Relaxed point defects in TlGa3As4 (I-42m)

Each is one defect in a periodic cell, named by the atoms that it adds and removes. Nearby atoms may have rearranged, and its site needn't be the most stable one. Unless it was free, the lattice is the bulk crystal's, which may come from another functional.

One interstitial Ga atom (As24Ga19Tl6, charge +2, atomic moments summing to 0.6 μB), relaxed in r2SCAN+rVV10:
49
Lattice="2.8936 -8.6809 -5.7729 2.8936 8.6809 -5.7729 8.6809 -2.8936 5.7729" pbc="T T T"
Ga 5.791 -2.902 -8.665
Ga 5.77 2.89 -8.673
Ga 8.572 -0.004 -8.641
As 7.104 -1.37 -7.268
As 4.437 1.359 -7.307
As 4.47 -4.404 -7.243
Ga 5.79 -5.785 -5.752
Tl 8.675 -2.878 -5.767
Ga 5.758 0.004 -5.791
Tl 2.928 2.904 -5.785
Tl 2.908 -2.886 -5.744
Ga 11.574 -0.004 -5.724
Tl 8.565 2.969 -5.685
Tl 2.954 8.544 -5.669
As 4.418 -7.128 -4.26
As 7.138 -4.419 -4.26
As 4.448 4.461 -4.269
As 12.868 -4.48 -4.219
As 10.213 -1.364 -4.248
As 4.439 -1.339 -4.247
As 7.107 1.323 -4.239
Ga 8.689 -8.677 -3.047
Ga 8.696 -5.659 -2.858
Ga 5.794 -2.881 -2.917
Ga 11.567 -2.876 -2.876
Ga 2.89 0.002 -2.917
Ga 8.695 0.007 -2.911
Ga 5.781 2.904 -2.918
Ga 8.672 5.686 -2.887
As 4.251 -4.238 -1.567
As 7.387 -1.582 -1.565
As 1.538 -1.537 -1.563
As 4.189 1.598 -1.567
As 10.073 -10.07 -1.485
As 7.295 -7.29 -1.492
As 10.068 -4.212 -1.466
As 10.054 1.52 -1.545
As 7.284 4.234 -1.512
Tl 5.801 0.019 -0.254
Ga 2.856 -2.93 -0.096
Ga 8.725 2.911 -0.097
Ga 8.694 -2.879 0.019
As 10.047 -7.319 1.521
As 7.351 -4.252 1.509
As 4.215 -1.559 1.504
As 10.061 -1.522 1.504
As 7.37 1.582 1.54
Ga 8.683 -5.805 2.867
Ga 8.809 0.009 2.92

One interstitial Tl atom (As24Ga18Tl7, charge +3), loosely relaxed in r2SCAN+rVV10:
49
Lattice="2.8936 -8.6809 -5.7729 2.8936 8.6809 -5.7729 8.6809 -2.8936 5.7729" pbc="T T T"
Tl 5.762 -0.063 -11.468
Ga 5.793 -2.885 -8.619
Ga 5.752 2.858 -8.65
Ga 8.552 -0.009 -8.529
As 4.427 1.35 -7.256
As 7.075 -1.369 -7.179
As 4.56 -4.394 -7.106
Tl 2.928 2.921 -5.782
Tl 8.66 2.908 -5.751
Tl 2.901 -2.903 -5.676
Tl 8.68 -2.857 -5.721
Ga 5.738 0.013 -5.722
Ga 5.819 -5.811 -5.595
As 10.274 -1.364 -4.258
As 4.437 4.516 -4.288
As 4.401 -7.181 -4.208
As 7.236 -4.473 -4.206
As 12.871 -4.464 -4.182
As 4.432 -1.333 -4.175
As 7.131 1.357 -4.235
As 10.535 -6.851 -3.905
Ga 5.769 -3.014 -2.952
Ga 2.756 -0.001 -2.951
Ga 8.769 0.022 -2.959
Ga 5.805 2.992 -2.966
Ga 11.564 2.869 -2.893
Ga 11.56 -2.878 -2.823
Ga 8.666 5.657 -2.78
Ga 8.718 -5.63 -2.66
As 7.532 -1.762 -1.693
As 4.028 1.745 -1.687
As 10.046 -10.049 -1.492
As 7.333 -7.335 -1.489
As 4.245 -4.294 -1.549
As 1.476 -1.518 -1.542
As 10.044 1.525 -1.519
As 7.265 4.214 -1.432
As 10.076 -4.144 -1.324
Tl 5.727 -0.061 -1.277
Ga 2.862 -2.906 -0.156
Ga 8.716 2.889 -0.059
Ga 8.704 -8.688 0.005
Ga 8.67 -2.86 0.171
As 10.028 -7.345 1.545
As 10.012 -1.422 1.536
As 7.297 -4.269 1.56
As 4.016 -1.76 1.707
Tl 5.852 0.03 1.687
Ga 8.861 0.021 3.121

One interstitial Tl atom (As24Ga18Tl7, charge +1), loosely relaxed in r2SCAN+rVV10:
49
Lattice="2.8936 -8.6809 -5.7729 2.8936 8.6809 -5.7729 8.6809 -2.8936 5.7729" pbc="T T T"
Ga 5.82 -2.867 -8.655
Ga 5.793 2.889 -8.638
As 7.15 -1.337 -7.282
As 4.434 1.349 -7.292
As 4.473 -4.276 -7.164
Ga 5.785 0.007 -5.79
Tl 2.911 2.901 -5.776
Tl 8.692 2.868 -5.762
Ga 5.75 -5.709 -5.714
Tl 8.637 -2.856 -5.712
Tl 2.842 -2.842 -5.667
Ga 11.579 -0.003 -5.742
Tl 2.976 8.651 -5.716
As 12.961 -4.448 -4.263
As 7.134 1.342 -4.253
As 4.435 4.491 -4.297
As 4.457 -7.118 -4.217
As 7.156 -4.441 -4.205
As 4.478 -1.352 -4.236
As 10.235 -1.358 -4.235
Ga 5.78 2.934 -2.988
Ga 5.795 -8.653 -2.854
Ga 8.68 -5.813 -2.875
Ga 5.771 -2.929 -2.87
Ga 11.622 -2.899 -2.919
Ga 2.874 -0.082 -2.946
Ga 8.682 -0.005 -2.899
Ga 11.572 2.838 -2.847
Ga 8.559 5.644 -2.732
As 3.943 1.799 -1.795
As 10.105 -4.3 -1.586
As 7.304 -1.531 -1.563
As 7.353 -7.336 -1.495
As 4.251 -4.264 -1.493
As 1.542 -1.553 -1.537
As 10.013 1.518 -1.499
As 10.05 -10.079 -1.401
As 7.199 4.154 -1.412
Tl 5.495 0.375 -0.336
Ga 8.776 -3 -0.094
Ga 2.903 -2.872 -0.036
Ga 8.696 2.872 0.018
Tl 7.086 -1.31 1.361
As 10.092 -1.56 1.516
As 4.193 -1.499 1.52
As 10.031 -7.347 1.562
As 7.338 -4.322 1.552
As 7.35 1.559 1.558
Ga 8.828 0.068 3.086

One interstitial Tl atom (As24Ga18Tl7, charge +2, atomic moments summing to 0.5 μB), loosely relaxed in r2SCAN+rVV10:
49
Lattice="2.8936 -8.6809 -5.7729 2.8936 8.6809 -5.7729 8.6809 -2.8936 5.7729" pbc="T T T"
Tl 5.742 -0.07 -11.446
Ga 5.768 2.877 -8.651
Ga 5.799 -2.904 -8.602
Ga 8.534 -0.006 -8.507
As 4.435 1.356 -7.26
As 7.064 -1.372 -7.156
As 4.564 -4.413 -7.094
Tl 2.93 2.921 -5.766
Tl 8.657 2.89 -5.763
Tl 2.897 -2.9 -5.716
Tl 8.679 -2.868 -5.703
Ga 5.72 0.009 -5.704
Ga 5.854 -5.865 -5.649
As 10.286 -1.349 -4.274
As 4.454 4.528 -4.293
As 4.413 -7.181 -4.212
As 7.212 -4.496 -4.225
As 12.859 -4.49 -4.161
As 4.405 -1.348 -4.187
As 7.13 1.362 -4.237
As 10.566 -6.83 -3.852
Ga 5.768 -2.996 -2.973
Ga 2.756 -0.003 -2.972
Ga 8.77 0.034 -2.973
Ga 5.811 2.99 -2.97
Ga 11.552 -2.873 -2.821
Ga 8.67 5.638 -2.759
Ga 8.707 -5.618 -2.672
As 7.555 -1.766 -1.793
As 4.006 1.772 -1.793
As 10.062 -10.058 -1.494
As 7.336 -7.33 -1.5
As 4.254 -4.264 -1.543
As 1.484 -1.502 -1.536
As 10.053 1.528 -1.527
As 7.268 4.194 -1.416
As 10.058 -4.135 -1.325
Tl 5.721 -0.052 -1.108
Ga 2.889 -2.862 -0.132
Ga 8.721 -8.678 -0.013
Ga 8.703 2.851 -0.045
Ga 8.615 -2.826 0.112
As 10.034 -7.336 1.54
As 7.29 -4.258 1.543
As 9.988 -1.44 1.507
Tl 5.867 0.023 1.729
As 3.995 -1.779 1.789
Ga 8.679 -5.795 2.873
Ga 8.881 0.004 3.117

As in place of one Tl atom (As25Ga18Tl5, charge +2), relaxed in r2SCAN+rVV10:
48
Lattice="2.8936 -8.6809 -5.7729 2.8936 8.6809 -5.7729 8.6809 -2.8936 5.7729" pbc="T T T"
Ga 5.858 -2.861 -8.687
Ga 8.667 -0.059 -8.664
Ga 5.711 2.887 -8.677
As 4.437 -4.366 -7.329
As 7.125 -1.351 -7.256
As 4.422 1.351 -7.282
Ga 5.78 -5.772 -5.872
Tl 8.639 -2.948 -5.761
Ga 5.752 0.001 -5.756
Tl 2.905 2.914 -5.773
Tl 8.677 2.877 -5.785
Ga 11.538 -0.014 -5.72
Ga 5.822 5.788 -5.719
As 4.355 -7.199 -4.363
As 13.005 -4.354 -4.353
As 10.167 -1.375 -4.256
As 7.133 1.347 -4.266
As 4.453 4.429 -4.251
As 7.069 -4.483 -4.233
As 4.388 -1.357 -4.227
Ga 8.68 -5.789 -2.904
Ga 5.762 -2.889 -2.887
Ga 11.58 -2.838 -2.91
Ga 8.644 -0.011 -2.895
Ga 2.887 0.06 -2.88
Ga 5.804 2.882 -2.905
Ga 11.505 2.908 -2.876
Ga 8.715 5.718 -2.867
As 7.337 -7.354 -1.56
As 4.215 -4.251 -1.55
As 10.057 -4.252 -1.566
As 7.314 -1.553 -1.527
As 4.277 1.54 -1.518
As 10.023 1.508 -1.532
As 7.312 4.228 -1.512
As 10.132 -10.095 -1.42
As 1.471 -1.456 -1.418
Ga 8.709 -2.887 -0.051
Ga 8.7 2.879 -0.054
Tl 11.562 -5.772 -0.006
As 0.004 0.005 -0.002
Tl 5.843 0.022 0.004
As 10.008 -7.283 1.529
As 7.347 -4.242 1.478
As 10.045 -1.538 1.492
As 4.32 -1.529 1.555
As 7.373 1.556 1.554
Ga 8.762 0 2.877

As in place of one Tl atom (As25Ga18Tl5, charge +1, atomic moments summing to 0.6 μB), relaxed in r2SCAN+rVV10:
48
Lattice="2.8936 -8.6809 -5.7729 2.8936 8.6809 -5.7729 8.6809 -2.8936 5.7729" pbc="T T T"
Ga 5.832 -2.872 -8.675
Ga 8.666 -0.039 -8.67
Ga 5.734 2.882 -8.684
As 4.434 -4.391 -7.317
As 7.136 -1.355 -7.267
As 4.423 1.353 -7.284
Ga 5.767 -5.79 -5.836
Tl 8.654 -2.937 -5.757
Ga 5.766 -0.002 -5.768
Tl 2.896 2.902 -5.763
Ga 11.542 -0.002 -5.748
Ga 5.818 5.773 -5.749
As 4.365 -7.197 -4.335
As 12.982 -4.383 -4.309
As 10.188 -1.364 -4.253
As 7.135 1.348 -4.26
As 4.449 4.432 -4.251
As 7.09 -4.473 -4.242
As 4.411 -1.354 -4.238
Ga 8.681 -5.79 -2.898
Ga 5.774 -2.892 -2.887
Ga 11.579 -2.862 -2.901
Ga 2.891 0.03 -2.88
Ga 8.66 -0.004 -2.89
Ga 5.8 2.888 -2.897
Ga 11.549 2.91 -2.877
Ga 8.703 5.765 -2.882
As 7.327 -7.346 -1.552
As 4.228 -4.261 -1.55
As 10.067 -10.037 -1.464
As 10.048 -4.25 -1.548
As 1.531 -1.51 -1.453
As 7.319 -1.546 -1.521
As 4.265 1.542 -1.519
As 10.036 1.524 -1.528
As 7.324 4.245 -1.522
Tl 5.786 -5.799 -0.016
Tl 11.57 -5.775 -0.004
Ga 8.699 -2.89 -0.032
Tl 5.823 0.021 0.008
Ga 8.702 2.897 -0.042
As 10.014 -7.302 1.517
As 7.342 -4.24 1.497
As 4.282 -1.534 1.529
As 10.032 -1.541 1.515
As 7.365 1.565 1.534
Ga 8.717 0.007 2.885
As 8.678 -2.899 5.748

Ga in place of one As atom (As23Ga19Tl6, charge -2), relaxed in r2SCAN+rVV10:
48
Lattice="2.8936 -8.6809 -5.7729 2.8936 8.6809 -5.7729 8.6809 -2.8936 5.7729" pbc="T T T"
Ga 5.744 -2.863 -8.699
As 4.44 -4.428 -7.337
As 7.155 -1.385 -7.3
As 4.423 1.367 -7.293
Ga 5.746 -5.827 -5.81
Tl 2.903 -2.935 -5.763
Ga 5.795 -0.012 -5.816
Tl 8.678 -2.896 -5.738
Tl 3.055 -8.52 -5.61
As 7.137 -4.447 -4.27
As 12.91 -4.409 -4.311
As 4.445 -1.355 -4.271
As 7.16 1.356 -4.295
As 4.42 4.444 -4.267
Ga 4.558 -7.031 -4.151
As 10.245 -1.345 -4.249
Ga 5.775 -8.656 -2.919
Ga 2.936 -5.803 -2.929
Ga 8.666 -5.797 -2.885
Ga 5.787 -2.909 -2.89
Ga 11.582 -2.914 -2.887
Ga 2.888 -0.032 -2.888
Ga 8.687 0.007 -2.905
Ga 5.798 2.887 -2.929
As 4.255 1.555 -1.565
As 10.041 -10.084 -1.508
As 7.37 -7.375 -1.504
As 10.036 -4.261 -1.513
As 4.221 -4.22 -1.503
As 1.497 -1.526 -1.515
As 7.323 -1.531 -1.527
As 10.028 1.543 -1.516
As 7.313 4.245 -1.531
Tl 5.811 -5.79 -0.069
Ga 8.736 -8.686 0.001
Ga 2.881 -2.865 -0.017
Ga 8.677 -2.9 -0.015
Tl 5.733 -0.01 0.003
Tl 11.561 -0.025 0.013
Ga 8.658 2.891 -0.008
As 7.319 -4.254 1.503
As 4.233 -1.566 1.546
As 10.009 -1.55 1.532
As 7.304 1.529 1.505
As 10.029 -7.323 1.56
Ga 8.68 -5.775 2.877
Ga 5.791 -2.899 2.873
Ga 8.637 -0.009 2.899

Ga in place of one As atom (As23Ga19Tl6, charge -1, atomic moments summing to 0.6 μB), relaxed in r2SCAN+rVV10:
48
Lattice="2.8936 -8.6809 -5.7729 2.8936 8.6809 -5.7729 8.6809 -2.8936 5.7729" pbc="T T T"
Ga 5.744 -2.871 -8.702
Ga 8.664 -0.002 -8.618
Ga 5.814 2.866 -8.627
As 4.438 -4.432 -7.338
As 7.136 -1.392 -7.284
As 4.411 1.351 -7.278
Ga 5.763 -5.825 -5.812
Tl 2.909 -2.925 -5.777
Ga 5.783 -0.016 -5.786
Tl 8.705 -2.903 -5.738
Tl 3.041 -8.519 -5.61
As 7.144 -4.439 -4.282
As 12.913 -4.41 -4.315
As 4.435 -1.363 -4.26
As 7.162 1.354 -4.294
As 4.422 4.445 -4.273
Ga 4.556 -7.031 -4.163
As 10.245 -1.347 -4.247
Ga 8.673 -5.795 -2.901
Ga 5.789 -2.912 -2.896
Ga 11.58 -2.925 -2.887
Ga 2.882 -0.023 -2.894
Ga 8.682 0.003 -2.903
Ga 5.797 2.888 -2.938
As 4.256 1.558 -1.577
As 10.038 -10.072 -1.525
As 7.375 -7.365 -1.512
As 10.03 -4.266 -1.519
As 4.23 -4.216 -1.497
As 1.494 -1.518 -1.522
As 7.321 -1.538 -1.534
As 10.028 1.544 -1.531
As 7.313 4.246 -1.548
Tl 5.813 -5.789 -0.055
Ga 8.738 -8.7 0.015
Ga 2.865 -2.855 -0.011
Ga 8.675 -2.9 -0.018
Tl 5.745 0 -0.019
Tl 11.546 -0.006 0.016
Ga 8.665 2.896 -0.012
As 10.06 -7.338 1.547
As 7.324 -4.254 1.499
As 4.224 -1.532 1.529
As 10.007 -1.548 1.522
As 7.307 1.533 1.489
Ga 8.688 -5.782 2.882
Ga 5.788 -2.894 2.876
Ga 8.642 -0.003 2.886

Tl in place of one As atom (As23Ga18Tl7, charge -2), relaxed in r2SCAN+rVV10:
48
Lattice="2.8936 -8.6809 -5.7729 2.8936 8.6809 -5.7729 8.6809 -2.8936 5.7729" pbc="T T T"
Ga 5.728 -2.839 -8.734
Ga 8.764 -0.098 -8.59
Ga 5.721 2.969 -8.596
As 4.424 -4.401 -7.384
As 7.153 -1.428 -7.274
As 4.392 1.359 -7.264
Ga 5.806 -5.77 -5.935
Tl 2.908 -2.936 -5.759
Ga 5.807 -0.013 -5.819
Tl 8.699 -2.91 -5.702
Tl 3.044 -8.523 -5.646
As 7.133 -4.467 -4.273
As 12.887 -4.394 -4.338
As 4.453 -1.351 -4.275
As 7.18 1.35 -4.308
As 4.41 4.45 -4.272
As 10.262 -1.336 -4.236
Tl 4.648 -6.952 -4.033
Ga 5.821 2.895 -2.962
Ga 8.663 -5.819 -2.889
Ga 5.782 -2.913 -2.896
Ga 11.575 -2.923 -2.887
Ga 2.876 -0.041 -2.904
Ga 8.694 0.007 -2.9
As 4.287 1.543 -1.619
As 10.026 -10.095 -1.525
As 7.404 -7.392 -1.467
As 10.032 -4.276 -1.516
As 4.219 -4.189 -1.465
As 1.487 -1.529 -1.538
As 7.311 -1.526 -1.533
As 10.029 1.548 -1.513
As 7.31 4.254 -1.539
Tl 5.818 -5.795 -0.085
Ga 8.769 -8.703 0.021
Ga 8.672 -2.901 -0.033
Ga 2.852 -2.842 -0.012
Tl 5.716 -0.015 0.006
Tl 11.532 -0.029 0.034
Ga 8.641 2.89 -0.016
As 7.321 -4.251 1.483
As 4.249 -1.606 1.54
As 9.98 -1.561 1.54
As 7.294 1.523 1.491
As 10.005 -7.294 1.564
Ga 8.659 -5.759 2.868
Ga 5.803 -2.917 2.86
Ga 8.612 -0.016 2.893

Tl in place of one As atom (As23Ga18Tl7, charge -1, atomic moments summing to 0.6 μB), relaxed in r2SCAN+rVV10:
48
Lattice="2.8936 -8.6809 -5.7729 2.8936 8.6809 -5.7729 8.6809 -2.8936 5.7729" pbc="T T T"
Ga 5.727 -2.855 -8.743
Ga 8.753 -0.132 -8.486
Ga 5.69 2.949 -8.49
As 4.423 -4.41 -7.385
As 7.122 -1.442 -7.25
As 4.365 1.332 -7.235
Ga 5.84 -5.761 -5.951
Tl 2.918 -2.922 -5.78
Ga 5.796 -0.013 -5.785
Tl 3.028 -8.522 -5.654
Tl 8.736 -2.911 -5.706
As 7.143 -4.451 -4.293
As 12.893 -4.397 -4.342
As 4.439 -1.356 -4.265
As 7.181 1.348 -4.301
As 4.418 4.451 -4.277
As 10.265 -1.332 -4.234
Tl 4.649 -6.942 -4.051
Ga 5.822 2.898 -2.967
Ga 8.667 -5.814 -2.914
Ga 5.781 -2.916 -2.912
Ga 11.569 -2.937 -2.896
Ga 2.865 -0.037 -2.909
Ga 8.687 0 -2.897
As 4.291 1.539 -1.636
As 7.314 4.258 -1.556
As 10.021 -10.084 -1.541
As 7.402 -7.373 -1.474
As 10.023 -4.283 -1.524
As 4.236 -4.193 -1.459
As 1.48 -1.526 -1.54
As 7.307 -1.54 -1.539
As 10.029 1.548 -1.53
Tl 5.822 -5.793 -0.056
Ga 8.769 -8.714 0.023
Ga 8.669 -2.905 -0.037
Ga 2.839 -2.836 -0.015
Tl 5.739 0.002 -0.019
Tl 11.513 -0.004 0.045
Ga 8.653 2.899 -0.027
As 10.054 -7.324 1.546
As 7.328 -4.25 1.491
As 4.225 -1.55 1.519
As 9.977 -1.563 1.53
As 7.304 1.53 1.477
Ga 8.679 -5.777 2.867
Ga 5.792 -2.9 2.856
Ga 8.616 -0.013 2.878

As in place of one Ga atom (As49Ga35Tl12, charge +2), relaxed in r2SCAN+rVV10:
96
Lattice="-8.6809 -8.6809 -5.7729 8.6809 -8.6809 -5.7729 5.7873 -5.7873 11.5457" pbc="T T T"
As 1.548 -15.818 -10.052
Ga 0.065 -14.45 -8.672
As 1.387 -18.744 -7.285
As -1.379 -15.978 -7.286
As -4.435 -12.916 -7.293
As 1.358 -12.891 -7.299
Tl 2.945 -14.422 -5.851
As 0.006 -17.36 -5.776
Ga -5.789 -11.562 -5.767
Ga 5.777 -11.585 -5.787
Ga 0.005 -11.544 -5.777
Tl -2.902 -8.668 -5.759
Tl -2.939 -14.419 -5.707
As 4.474 -18.709 -4.258
As 1.383 -15.981 -4.264
As -1.348 -12.889 -4.256
As 1.353 -10.201 -4.261
As 7.135 -10.221 -4.277
As -1.336 -7.13 -4.269
As 4.435 -12.928 -4.247
As -4.458 -10.213 -4.235
As 4.457 -7.134 -4.232
Ga 2.919 -17.423 -2.876
Ga 5.776 -14.491 -2.894
Ga -0.057 -14.447 -2.875
Ga 2.874 -11.577 -2.904
Ga 8.622 -11.588 -2.901
Ga -2.897 -11.547 -2.877
Ga 0.005 -8.664 -2.886
Ga 5.769 -8.74 -2.895
Ga -5.767 -8.615 -2.892
Ga -2.865 -5.768 -2.909
Ga 2.898 -5.787 -2.88
As 4.25 -21.603 -1.522
As 1.55 -18.903 -1.493
As -1.539 -15.817 -1.5
As 4.227 -15.83 -1.53
As -4.24 -13.112 -1.532
As 1.543 -13.134 -1.542
As 7.328 -13.144 -1.525
As -1.528 -10.025 -1.526
As 4.216 -10.035 -1.52
As -4.203 -7.321 -1.529
As 1.542 -7.314 -1.514
As -1.533 -4.237 -1.519
Tl 5.74 -11.625 -0.064
Ga 2.915 -20.269 0.015
Tl 0.005 -17.359 0.029
Tl 5.784 -17.38 0.002
Ga -2.899 -14.456 0.01
Ga 2.892 -14.47 -0.007
Ga 8.677 -14.49 -0.003
Tl -0.002 -11.583 -0.008
Ga -2.864 -8.675 -0.005
Ga 2.869 -8.682 -0.003
Tl -0.002 -5.772 0.009
Tl -5.735 -11.622 0.072
As 4.245 -18.92 1.545
As 1.557 -15.812 1.522
As 7.318 -15.818 1.515
As -1.534 -13.119 1.516
As 4.242 -13.119 1.524
As 10.032 -13.148 1.517
As 7.308 -10.057 1.508
As 1.539 -10.039 1.513
As -1.536 -7.327 1.52
As 4.213 -7.326 1.516
As 1.543 -4.216 1.535
Ga 2.904 -17.353 2.897
Ga 8.703 -17.349 2.862
Ga 0.01 -14.463 2.887
Ga 5.795 -14.462 2.892
Ga 11.595 -14.479 2.894
Ga -2.873 -11.583 2.897
Ga 2.893 -11.569 2.886
Ga 8.748 -11.591 2.9
Ga 0.002 -8.682 2.884
Ga 5.773 -8.618 2.893
Ga 2.874 -5.775 2.898
As -1.337 -16.011 4.246
As 10.227 -16.005 4.248
As 7.152 -12.902 4.238
As 4.465 -10.222 4.222
As 4.432 -15.993 4.259
As 1.357 -12.921 4.253
As -1.348 -10.219 4.252
As 1.354 -7.144 4.252
Tl -2.884 -14.473 5.748
Tl 8.7 -14.458 5.769
Ga 0.016 -11.559 5.76
Ga 5.8 -11.564 5.763
Tl 2.917 -8.676 5.758
As 1.368 -10.219 7.275
As 7.142 -10.228 7.294
As 4.447 -7.142 7.288
Ga 5.798 -8.68 8.662
